Relaxed structures from a DFT study of the aqueous cleavage of the Si-Si bond of Si(SiH3)2(OH)-SiH3 (a cluster model of silicon) by F⁻; 3 further explicit waters

They can include metastable forms and fragments. Learned potentials proposed many of the starting structures.

The reactants' complex (1 F, 16 H, 4 O and 4 Si atoms, charge -1, singlet), relaxed in B3LYP-D4 in a continuum of water:
25
pbc="F F F"
O 0.782 -1.228 -0.216
Si 1.043 0.338 0.285
Si 1.19 0.505 2.63
Si -0.66 1.787 -0.461
Si 3.082 1.041 -0.644
F -1.51 -2.129 0.228
O -2.506 -1.417 -2.067
O -2.808 -0.946 2.16
O 0.15 -1.32 -3
H 0.541 -1.327 -2.103
H 1.543 1.899 3.01
H 2.234 -0.408 3.169
H -0.103 0.161 3.285
H -0.712 1.846 -1.946
H -0.392 3.161 0.049
H -1.996 1.361 0.034
H 3.042 0.98 -2.131
H 3.351 2.446 -0.237
H 4.21 0.192 -0.174
H -2.181 -1.678 -1.16
H -2.903 -0.542 -1.951
H -2.157 -0.396 2.621
H -2.292 -1.387 1.432
H -0.134 -1.625 -0.007
H -0.814 -1.315 -2.807

The products' complex (1 F, 16 H, 4 O and 4 Si atoms, charge -1, singlet), relaxed in B3LYP-D4 in a continuum of water:
25
pbc="F F F"
O 0.945 0.349 -0.373
Si 0.81 -0.97 -1.246
Si 0.513 -2.953 0.017
Si -0.797 -0.751 -2.971
Si -1.888 -0.042 1.727
F 2.222 -1.273 -2.071
O -0.272 2.631 -0.748
O 0.924 3.383 1.706
O 2.015 0.788 1.964
H -2.174 -0.437 0.33
H -0.91 -3.135 0.414
H 1.332 -2.939 1.261
H 0.907 -4.156 -0.771
H -0.876 -1.976 -3.817
H -2.155 -0.507 -2.414
H -0.465 0.393 -3.868
H -1.623 1.413 1.802
H -3.069 -0.363 2.571
H -0.718 -0.794 2.239
H 0.189 1.737 -0.666
H 0.143 3.059 -1.511
H 1.333 2.509 1.898
H 0.473 3.232 0.846
H 1.531 0.256 2.612
H 1.608 0.546 1.072

An intermediate (1 F, 16 H, 4 O and 4 Si atoms, charge -1, singlet), relaxed in B3LYP-D4 in a continuum of water:
25
pbc="F F F"
O 0.631 -0.418 0.29
Si -0.204 1.227 0.443
Si -0.668 1.03 2.74
Si 1.658 2.486 -0.247
Si -1.854 0.637 -1.121
F -1.109 2.855 0.528
O -0.905 -2.59 0.723
O -0.048 -3.567 -1.79
O 1.342 -1.139 -2.209
H 1.419 -0.514 0.848
H -0.241 2.242 3.498
H -0.016 -0.141 3.398
H -2.135 0.887 2.978
H 1.411 3.12 -1.577
H 1.95 3.605 0.696
H 2.917 1.696 -0.381
H -1.841 1.583 -2.274
H -1.749 -0.736 -1.69
H -3.211 0.746 -0.51
H -0.544 -3.061 1.488
H -0.33 -1.783 0.621
H -0.392 -3.334 -0.9
H 0.479 -2.775 -2.037
H 2.308 -1.213 -2.235
H 1.132 -0.843 -1.281

An intermediate (1 F, 16 H, 4 O and 4 Si atoms, charge -1, singlet), relaxed in B3LYP-D4 in a continuum of water:
25
pbc="F F F"
O -0.546 -1.006 -0.422
Si 1.032 -1.294 -0.075
Si 2.352 -0.452 -1.832
Si 1.628 -0.579 2.092
Si -2.29 -0.796 2.255
F 1.262 -2.925 -0.078
O -0.429 2.614 -1.782
O -1.416 0.231 -2.699
O -1.178 2.295 0.889
H -1.333 1.342 1.034
H 3.766 -0.878 -1.66
H 1.854 -0.948 -3.143
H 2.297 1.033 -1.826
H 0.939 -1.372 3.142
H 3.097 -0.763 2.259
H 1.314 0.861 2.269
H -2.184 -2.157 2.924
H -1.986 0.071 3.466
H -3.805 -0.659 2.252
H -0.744 1.774 -2.202
H 0.537 2.576 -1.849
H -0.958 -0.175 -3.451
H -1.134 -0.295 -1.912
H -1.172 -0.868 0.403
H -0.902 2.368 -0.054
